Relaxed structures: amorphous Zr62La38 oxynitride with 22% N

A learned potential made each cell by melting and quenching, and DFT then relaxed it at 0 K.

A cell of the glass, with its volume free (La14N14O48Zr24), relaxed in r2SCAN+rVV10:
100
Lattice="11.2787 0 0 0 11.2787 0 0 0 11.2787" pbc="T T T"
Zr 11.156 9.295 0.082
Zr 9.2 0.71 0.231
O 4.893 6.035 0.304
N 9.613 7.641 0.253
La 7.327 5.688 0.545
O 3.804 1.053 0.666
O 3.312 9.455 0.931
Zr 5.733 2.102 1.086
O 8.219 10.479 1.264
N 9.985 2.293 1.407
O 10.973 10.846 1.446
O 11.224 4.871 1.458
O 0.766 8.003 1.464
O 7.164 7.952 1.451
N 3.022 3.67 1.576
La 1.305 1.452 1.826
La 5.596 9.617 1.921
N 6.249 3.875 2.001
Zr 4.383 5.115 2.037
Zr 10.377 6.707 2.048
O 5.872 0.656 2.445
N 8.541 5.656 2.494
O 3.048 6.578 2.644
Zr 10.067 3.409 3.169
La 1.977 9.294 3.151
O 5.871 6.435 3.427
Zr 7.797 7.423 3.505
La 9.201 10.583 3.523
O 2.163 0.33 3.615
O 0.708 2.821 3.605
N 9.854 7.958 3.716
La 1.805 4.878 3.847
Zr 6.715 4.528 3.888
O 7.053 9.299 3.935
O 4.218 9.483 3.916
O 4.475 4.468 4.091
O 10.809 5.184 4.064
La 4.372 0.812 4.206
O 9.802 1.56 4.292
O 8.525 3.717 4.545
O 11.224 10.167 4.763
O 7.479 0.372 5.037
O 1.687 7.848 4.997
La 4.184 7.187 5.106
O 6.221 2.909 5.21
O 7.756 6.269 5.268
Zr 11.058 8.209 5.523
La 0.563 1.075 5.559
O 3.146 2.171 5.734
Zr 8.322 1.977 5.78
Zr 9.556 5.286 5.857
Zr 6.508 10.007 5.896
O 2.851 5.117 6.016
Zr 4.532 3.791 6.064
O 4.855 0.05 6.315
O 8.33 8.859 6.36
O 10.057 3.465 6.677
O 5.52 5.504 6.745
N 11.005 6.41 6.692
N 5.519 8.397 6.728
O 9.628 0.532 6.952
Zr 7.151 7.057 7.24
Zr 3.41 1.036 7.51
N 1.716 11.138 7.49
O 10.879 9.014 7.564
O 1.138 2.411 7.67
O 7.678 2.51 7.696
La 1.36 4.697 7.763
N 8.469 5.481 7.805
O 4.661 2.809 7.87
Zr 9.1 10.11 7.93
O 7.047 10.602 7.894
Zr 9.112 3.683 8.532
Zr 1.521 9.37 8.527
Zr 5.308 9.037 8.794
O 8.21 8.289 8.923
La 10.134 6.921 9.005
O 4.562 11.132 8.968
La 6.348 1.302 9.071
La 5.124 5.014 9.149
O 6.02 7.1 9.078
Zr 0.706 1.202 9.195
O 10.891 4.623 9.342
N 3.355 8.783 9.326
O 2.771 1.464 9.527
N 2.856 4.912 9.727
O 10.024 1.929 9.812
O 0.78 7.935 9.939
N 9.541 10.33 10.13
N 1.26 10.613 10.223
O 8.641 4.218 10.545
O 5.133 3.047 10.568
Zr 3.328 10.804 10.628
O 6.058 9.63 10.67
Zr 3.022 3.19 10.826
O 0.998 2.526 10.911
Zr 8.049 8.997 11.012
O 7.305 1.44 11.225
Zr 10.559 3.693 11.229
La 2.723 7.182 11.204

A cell of the glass, with its volume free (La15N13O49Zr23), relaxed in r2SCAN+rVV10:
100
Lattice="11.4695 0 0 0 11.4695 0 0 0 11.4695" pbc="T T T"
O 0.706 7.532 0.039
O 4.679 3.289 0.132
O 6.435 5.249 0.147
O 2.313 5.368 0.255
Zr 0.142 5.214 0.407
O 8.24 3.482 0.843
La 0.735 1.276 0.928
O 6.758 10.301 0.918
La 4.95 0.264 0.951
Zr 4.45 5.391 1.006
O 11.329 3.474 1.298
O 10.051 6.307 1.325
O 9.951 0.634 1.599
N 5.533 7.166 1.572
Zr 10.68 8.251 1.631
Zr 2.296 8.507 1.566
La 7.729 5.911 1.895
O 0.823 9.893 2.009
O 2.92 0.941 2.143
N 3.764 9.733 2.383
La 9.315 2.675 2.692
O 4.987 4.26 2.715
O 3.122 6.98 2.782
O 5.69 1.322 2.858
N 9.49 9.056 3.056
Zr 4.863 8.119 3.181
O 0.475 7.511 3.279
O 0.505 0.878 3.379
Zr 10.255 11.093 3.427
Zr 2.189 10.919 3.55
Zr 3.863 2.269 3.554
O 2.332 3.415 3.675
O 7.779 4.31 3.728
O 6.476 6.666 4.053
N 8.861 0.642 4.464
O 10.324 3.631 4.543
Zr 5.753 4.695 4.538
O 6.075 9.284 4.587
La 6.491 0.291 4.693
Zr 2.07 6.856 4.695
Zr 10.545 8.349 4.739
O 2.685 9.034 4.737
N 3.015 0.783 4.915
O 4.052 5.689 5.03
O 9.194 6.672 4.995
N 11.346 10.243 5.085
La 0.882 2.703 5.238
Zr 7.512 7.979 5.272
N 5.191 2.709 5.452
Zr 8.994 4.758 5.458
O 1.348 5.13 5.716
O 0.422 7.561 6.001
O 8.998 9.091 6.235
O 7.09 4.681 6.299
O 2.894 7.204 6.571
La 4.653 8.812 6.682
La 1.386 9.547 6.731
La 9.474 0.057 6.809
Zr 3.729 1.14 6.825
Zr 3.091 5.022 6.855
N 5.283 11.191 6.922
O 2.573 2.922 7.138
N 6.766 7.709 7.096
Zr 6.239 3.064 7.262
O 9.825 4.581 7.293
O 7.688 1.657 7.483
O 11.071 1.74 7.541
O 4.814 4.565 7.872
La 0.046 6.111 7.869
O 2.416 11.403 8.017
Zr 8.31 8.64 8.322
O 11.152 10.451 8.327
O 4.939 1.991 8.477
N 2.164 5.428 8.676
Zr 6.195 0.212 8.789
O 10.168 7.889 8.791
La 6.28 6.014 8.936
O 1.465 8.285 8.92
O 4.128 8.335 8.86
N 7.956 10.529 8.869
Zr 0.613 0.771 9.036
La 9.589 3.113 9.105
O 7.252 3.839 9.247
La 3.247 3.477 9.688
Zr 3.108 9.976 9.709
O 7.481 7.697 9.906
Zr 11.363 9.088 9.943
O 10.939 4.831 10.089
Zr 2.624 6.901 10.088
N 4.829 10.864 10.124
O 10.468 1.197 10.228
O 1.686 1.968 10.285
O 4.433 6.069 10.43
O 1.211 10.693 10.483
O 6.89 1.282 10.665
Zr 6.681 3.26 11.139
La 5.734 8.635 11.152
N 3.206 8.642 11.266
La 8.617 11.218 11.333
O 10.041 9.306 11.463

A cell of the glass, with its volume free (La14N14O48Zr24), relaxed in r2SCAN+rVV10:
100
Lattice="11.332 0 0 0 11.332 0 0 0 11.332" pbc="T T T"
O 7.95 1.194 0.246
La 8.095 3.771 0.246
O 4.156 11.089 0.23
La 1.959 0.6 0.285
O 10.436 2.917 0.29
La 9.27 8.166 0.579
La 2.364 7.321 0.661
N 3.599 5.233 1.229
O 9.516 5.649 1.194
O 0.845 5.142 1.309
O 10.342 0.491 1.361
N 5.895 3.258 1.39
La 5.301 9.414 1.716
O 6.252 0.37 1.862
O 1.501 2.486 2.009
N 0.088 8.023 1.992
Zr 8.391 0.296 2.093
O 7.104 7.528 2.084
O 8.488 9.664 2.248
O 8.539 2.542 2.439
Zr 10.632 2.6 2.384
Zr 2.323 4.369 2.605
O 3.672 7.796 2.641
O 1.867 10.959 2.551
La 5.644 5.824 2.701
Zr 10.775 6.111 2.683
Zr 6.438 2.274 3.113
Zr 0.325 9.655 3.161
O 10.475 4.192 3.723
O 1.285 5.815 3.739
N 11.058 1.247 3.844
O 6.129 9.375 3.836
Zr 1.71 1.178 3.943
Zr 7.914 8.405 3.934
O 7.74 0.704 4.027
O 3.791 5.293 4.017
O 6.411 3.969 4.187
O 9.49 6.879 4.175
O 4.918 1.555 4.268
O 2.309 3.127 4.387
Zr 2.824 7.166 4.446
O 10.012 9.622 4.46
N 1.456 8.76 4.633
O 6.755 6.718 4.721
La 8.275 4.984 5.315
La 5.894 10.981 5.379
La 9.6 0.502 5.56
La 4.375 3.481 5.553
La 0.61 4.204 5.769
O 4.065 8.116 5.753
N 1.702 0.379 5.853
La 10.914 7.938 5.972
O 7.645 8.815 6.039
Zr 2.617 9.889 6.128
O 1.714 6.392 6.35
Zr 5.979 7.401 6.546
O 7.499 0.281 6.91
O 10.957 2.221 7.033
N 10.018 5.225 6.973
N 4.83 5.62 6.973
O 4.307 10.617 6.963
N 7.576 3.404 7.242
O 2.505 3.876 7.209
O 10.305 10.757 7.453
O 4.912 2.547 7.741
Zr 0.73 0.378 7.811
Zr 3 5.815 7.844
N 1.546 9.634 7.784
N 7.269 6.252 7.873
Zr 9.487 3.329 8.034
O 10.331 8.088 8.178
Zr 6.745 1.547 8.32
O 5.731 8.539 8.295
Zr 6.138 4.551 8.357
La 8.266 9.783 8.413
Zr 9.245 6.378 8.698
O 2.608 0.829 8.851
Zr 3.062 2.751 8.888
O 8.797 1.606 9.05
O 4.051 4.631 9.319
O 2.467 7.216 9.267
Zr 0.823 8.424 9.308
La 4.077 10.066 9.275
N 6.174 0.037 9.605
O 1.388 3.814 9.725
N 9.468 4.571 9.68
O 0.294 0.797 9.84
Zr 6.219 7.31 9.861
O 6.351 2.873 9.954
N 8.094 7.792 9.982
O 11.232 6.746 10.329
O 6.264 5.363 10.529
O 9.522 10.153 10.452
Zr 9.816 0.763 10.657
Zr 11.295 4.673 10.79
O 1.667 9.444 10.799
O 3.793 2.323 10.851
O 4.804 8.19 11.064
Zr 5.737 1.139 11.279
Zr 4.675 4.139 11.279

A cell of the glass, with its volume free (La15N13O49Zr23), relaxed in r2SCAN+rVV10:
100
Lattice="11.5692 0 0 0 11.5692 0 0 0 11.5692" pbc="T T T"
N 5.888 1.741 0.02
La 11.157 6.968 0.04
N 9.386 2.415 0.06
Zr 8.915 4.482 0.233
N 5.385 6.048 0.213
Zr 10.222 0.548 0.4
La 4.873 11.11 0.493
Zr 3.415 6.852 0.605
Zr 5.599 3.733 0.797
O 8.741 6.733 0.824
N 10.794 4.906 1.091
O 1.522 7.865 1.189
O 0.202 10.723 1.355
Zr 2.199 9.761 1.623
O 4.012 8.636 1.656
O 7.544 4.202 1.806
N 9.056 11.033 2.086
O 10.818 1.546 2.213
O 1.613 2.95 2.188
O 10.708 7.881 2.328
O 3.181 11.499 2.274
Zr 11.304 3.627 2.479
N 3.187 5.937 2.505
O 5.904 10.917 2.548
O 4.532 3.176 2.568
O 7.053 8.12 2.586
Zr 8.894 7.094 2.817
Zr 10.77 9.901 2.926
Zr 7.564 10.093 3.136
La 1.37 0.864 3.43
Zr 2.846 4.123 3.444
La 1.234 7.072 3.412
O 1.199 9.599 3.506
Zr 9.362 1.085 3.626
La 4.973 1.124 3.687
O 7.49 1.955 3.737
La 4.971 7.058 3.688
O 0.728 4.88 3.798
O 9.265 5.574 3.938
Zr 7.932 3.997 4.012
O 9.144 8.889 4.01
O 10.026 3.011 4.174
O 6.336 5.207 4.194
N 10.665 11.288 4.585
O 1.855 2.632 4.867
O 7.859 11.121 4.866
O 2.812 7.867 4.967
O 2.913 0.077 5.153
N 3.302 5 5.366
O 5.183 1.889 5.797
Zr 9.448 9.909 5.886
O 7.69 3.494 6.028
La 0.166 4.315 6.041
La 1.782 9.824 6.055
O 5.28 7.057 6.172
La 5.511 4.386 6.331
O 11.145 8.982 6.425
Zr 3.186 6.641 6.556
O 8.53 8.185 6.63
La 7.244 1.268 6.67
La 2.835 1.738 6.737
O 9.983 5.212 7.229
O 1.266 6.314 7.504
Zr 6.755 7.617 7.465
O 9.056 11.126 7.535
O 0.754 2.872 7.723
N 3.088 8.702 7.824
N 6.301 9.707 7.793
O 1.339 11.52 7.856
N 6.886 5.545 8.024
La 10.366 7.374 8.023
O 4.34 3.079 8.098
La 10.752 1.132 8.388
O 8.814 2.433 8.488
Zr 8.552 4.491 8.5
O 3.709 5.816 8.541
O 6.51 1.075 8.888
Zr 4.671 9.391 9.005
Zr 7.77 10.291 9.132
Zr 2.152 7.495 9.237
O 5.796 7.525 9.337
O 4.088 11.384 9.442
La 2.23 4.113 9.501
O 8.518 8.508 9.474
O 0.327 8.172 9.645
Zr 4.712 1.945 9.733
Zr 5.479 5.382 9.73
Zr 1.965 11.535 9.801
O 2.591 1.821 9.907
O 9.648 5.501 9.967
O 0.072 0.511 10.415
Zr 7.723 1.924 10.44
N 7.232 4.013 10.399
O 8.844 0.038 10.452
O 3.574 8.215 10.505
O 6.293 9.962 10.627
N 4.301 3.835 10.693
O 1.923 6.041 10.821
O 2.554 10.523 11.397
La 6.911 7.838 11.49

A cell of the glass, with its volume free (La14N14O48Zr24), relaxed in r2SCAN+rVV10:
100
Lattice="11.3992 0 0 0 11.3992 0 0 0 11.3992" pbc="T T T"
O 10.865 9.856 0.158
N 8.897 3.391 0.41
Zr 4.548 5.242 0.367
O 4.427 7.18 0.626
Zr 0.42 8.044 0.604
N 2.179 9.214 0.596
O 8.464 10.684 0.594
O 9.727 6.806 0.666
La 7.04 8.751 0.719
Zr 1.594 2.364 0.763
N 4.888 9.621 0.796
La 7.476 1.49 0.853
O 1.484 6.334 0.908
Zr 7.882 5.075 0.954
N 0.525 0.745 1.32
La 4.163 0.262 1.374
N 6.064 4.159 1.377
O 0.729 3.95 1.692
O 3.068 2.234 2.242
O 3.728 5.126 2.327
Zr 3.664 8.525 2.259
O 7.633 7.08 2.361
La 9.993 10.667 2.396
N 11.122 8.415 2.577
O 5.718 1.485 2.741
Zr 4.674 3.303 2.742
O 8.712 1.355 2.802
La 10.317 2.961 2.771
O 8.87 4.819 2.824
Zr 1.647 5.4 2.814
Zr 9.727 6.813 2.803
O 7.252 9.865 3.033
O 3.307 10.296 3.288
O 2.319 7.397 3.597
O 5.107 7.889 3.583
N 11.342 5.874 3.901
Zr 7.145 8.184 4.158
Zr 0.427 7.959 4.462
La 6.943 0.247 4.589
O 5.169 3.85 4.586
La 7.478 4.21 4.598
O 2.401 4.539 4.596
N 9.328 7.942 4.553
O 9.219 10.992 4.733
O 10.539 3.122 5.044
La 4.184 6.2 4.971
O 7.11 6.357 5.241
Zr 2.661 10.81 5.21
N 0.712 9.749 5.59
O 4.587 0.191 5.834
O 7.672 2.176 5.802
O 2.051 1.176 5.887
La 0.656 4.783 6.118
O 7.024 9.082 6.052
Zr 10.244 10.474 6.244
La 4.024 2.505 6.318
Zr 9.089 6.789 6.251
O 8.98 4.803 6.389
O 11.114 7.064 6.544
Zr 9.519 2.62 6.662
O 3.19 9.551 6.729
O 2.476 6.533 6.776
O 10.529 0.883 6.964
O 5.12 5.432 7.012
O 11.009 3.331 7.885
O 9.258 9.912 7.941
O 6.499 11.133 7.918
La 1.378 8.366 7.96
Zr 4.359 10.604 7.971
O 5.575 2.816 8.112
O 8.191 7.145 8.064
Zr 7.22 9.111 8.094
La 1.113 1.537 8.204
N 2.611 3.789 8.175
Zr 3.575 5.563 8.248
O 3.571 1.087 8.325
O 8.258 3.103 8.438
La 6.942 5.015 8.488
Zr 6.94 1.449 8.878
N 5.346 8.949 9.014
O 2.804 10.024 9.39
O 0.138 11.076 9.395
O 2.842 6.954 9.594
Zr 4.115 2.592 9.719
O 9.89 5.082 9.695
O 4.929 4.799 9.761
N 8.763 1.062 9.94
N 11.372 7.52 9.901
Zr 9.742 2.991 9.995
Zr 9.415 7.006 9.993
O 8.285 8.889 10.038
Zr 9.561 10.587 10.074
La 0.951 5.173 10.317
O 0.355 2.825 10.438
N 5.681 1.509 10.513
Zr 3.875 8.651 10.513
O 7.356 6.157 10.721
O 2.681 1.124 10.868
Zr 1.257 10.882 11.128
O 3.085 3.835 11.23

A cell of the glass, with its volume free (La14N14O48Zr24), relaxed in r2SCAN+rVV10:
100
Lattice="11.4814 0 0 0 11.4814 0 0 0 11.4814" pbc="T T T"
O 4.453 5.59 0.122
O 0.854 9.762 0.076
O 9.005 2.724 0.222
O 0.216 4.437 0.209
N 9.775 9.201 0.218
O 5.948 3.301 0.303
O 5.193 0.801 0.394
O 2.058 1.603 0.629
Zr 7.22 1.798 0.72
Zr 3.869 2.412 0.944
Zr 2.502 8.609 0.885
O 3.194 10.604 1.048
La 11.366 2.279 1.108
O 9.744 6.187 1.131
Zr 5.275 10.223 1.136
Zr 8.556 7.913 1.408
N 1.835 6.745 1.557
N 4.4 8.164 1.582
O 7.062 9.391 1.729
Zr 10.971 9.947 1.721
Zr 0.087 5.677 1.814
O 3.298 4.028 2.05
Zr 3.922 6.038 2.068
O 10.569 0.307 2.355
O 1.383 9.53 2.622
O 6.989 1.419 2.673
O 3.925 1.482 2.823
O 0.252 3.851 2.842
O 10.08 8.648 2.953
Zr 2.773 11.15 3.11
O 5.566 5.997 3.167
O 7.939 7.1 3.238
O 4.856 10.639 3.183
O 1.441 1.112 3.686
O 11.248 6.254 3.796
La 6.005 8.392 3.834
La 7.069 4.57 3.869
Zr 5.701 0.912 4.181
La 2.863 3.198 4.235
Zr 10.965 0.661 4.434
O 5.281 3.193 4.354
O 3.124 6.036 4.408
La 1.588 7.859 4.468
Zr 10.746 4.185 4.576
Zr 9.523 7.331 4.561
O 2.604 10.15 4.914
O 9.101 5.309 4.98
N 10.207 2.318 5.122
O 9.557 10.888 5.234
N 6.439 10.506 5.366
O 3.998 1.208 5.603
N 6.999 1.772 5.728
O 11.102 7.973 5.801
O 0.592 4.276 5.972
O 8.198 7.821 6.008
N 5.248 7.587 6.124
O 0.606 0.262 6.18
Zr 7.935 0.147 6.341
O 6.502 4.947 6.307
Zr 3.873 6.118 6.38
Zr 5.673 3.106 6.501
O 3.67 3.937 6.455
Zr 2.726 0.022 6.577
N 2.256 7.224 6.985
Zr 5.731 9.409 6.993
La 10.726 9.93 7.059
La 11.385 2.373 7.447
Zr 7.454 6.509 7.399
La 0.106 6.069 7.531
N 3.938 10.219 7.816
O 9.515 0.532 7.978
O 6.969 10.823 8.033
O 9.247 6.048 8.096
N 2.235 1.348 8.16
Zr 3.005 3.232 8.358
Zr 2.681 8.635 8.409
N 5.368 2.714 8.521
O 6.668 8.095 8.463
N 1.291 4.221 8.621
N 1.009 9.654 8.736
O 4.154 5.456 8.8
O 9.767 8.924 8.861
O 9.693 3.255 8.979
La 5.426 0.48 9.408
O 6.955 5.388 9.415
Zr 9.333 1.487 9.808
Zr 5.428 4.205 9.939
O 0.039 6.711 9.909
La 7.945 9.642 10.046
Zr 11.206 8.651 10.185
La 1.785 0.138 10.277
La 9.277 5.183 10.333
O 2.888 7.964 10.368
O 11.139 0.945 10.525
O 3.478 3.22 10.456
La 2.09 5.404 10.54
La 5.416 7.363 10.469
N 7.618 0.602 10.559
O 5.533 9.768 10.646
O 7.63 7.392 11.204
